InTi4NiSe8 (F-43m)

InTi4NiSe8 was built from InCr4NiSe8 (F-43m; itself a constructed crystal) by replacing Cr by Ti.

We optimised the atoms and lattice with plane-wave PBEsol in our DFT code, keeping the symmetry. For comparison we relaxed it with the machine-learned potential PET-OMat-S and vdW-DF2 (VASP).

Computing times, on virtual CPUs of a shared AMD EPYC server
Method | k-points | One run
PBEsol (our DFT code) | 5×5×5 | 1.7 min on 1 CPU
vdW-DF2 (VASP) | 5×5×5 | not given
r2SCAN (our DFT code) | 5×5×5 | 1.8 min on 1 CPU
HSE06 (VASP) | 3×3×3 | not given
PET-OMat-S | n/a | under 1 s on 1 CPU
PBEsol+DMFT (w2dynamics) | 6×6×6 | not given
One run is the wall time to compute the 14-atom cell from scratch, at fixed geometry with those k-points, plus any analysis of its bands, orbitals and charges, which differs between methods. DMFT's k-points and times are for primitive cells, which can have fewer atoms, and one run covers its bands and all the iterations of its loop.

vdW-DF2 is the second nonlocal van der Waals functional, made for molecules. The density of states is a broadened average over interpolated bands, and can be 20% or more from the value at the Fermi level itself. Bulk InTi4NiSe8 was computed with parallel spins. At its relaxed geometry under PBEsol, one antiparallel start ends within 15 meV per magnetic atom, so the true order is left open.

The crystal is cubic, F-43m (No. 216), with a = 10.551 Å. Its sites are Ti 16e (0.1402, 0.1402, 0.6402); Ni 4a (0, 0, 0); Se 16e (0.1098, 0.1098, 0.3902), 16e (0.1239, 0.1239, 0.8761); In 4c (1/4, 1/4, 1/4).

Formation energy (eV/atom): PBEsol gives −0.953, PET-OMat-S gives −0.929
Spin moment per atom (μB): PBEsol gives 0.13, vdW-DF2 gives 0.19
Volume per atom (Å³): PBEsol gives 20.97, PET-OMat-S gives 21.99
Bulk modulus (GPa): PBEsol gives 87, PET-OMat-S gives 74
Density of states within 0.4 eV of E_F (states/eV per atom): PBEsol gives 0.62, vdW-DF2 gives 0.73
Shear modulus (GPa): PBEsol gives 29, PET-OMat-S gives 24
Debye temperature from elasticity (K): PBEsol gives 276, PET-OMat-S gives 250

It has no band gap in PBEsol, and the states at the Fermi level are mainly Ti d. The hybrid HSE12 in our DFT code has no result, as its electronic state failed the program's own checks. The hybrid HSE06 in our DFT code has no result, as its electronic state failed the program's own checks. Dynamical mean-field theory (PBEsol+DMFT in w2dynamics; U = 8.5 eV and J = 0.93 eV on Ni d; U = 3.7 eV and J = 0.57 eV on Ti d; a static U of 3 eV on Se p) describes the paramagnet at 600 K. Such results depend on U and J, and some true Mott insulators stay metals. The paramagnet is a Fermi liquid. It has a mass enhancement of 1.5 and no large unscreened d moment.

At 0 K, PBEsol finds no imaginary vibration at the zone centre, though r2SCAN in our DFT code finds it unstable, with imaginary vibration at the zone centre (down to 70i cm⁻¹).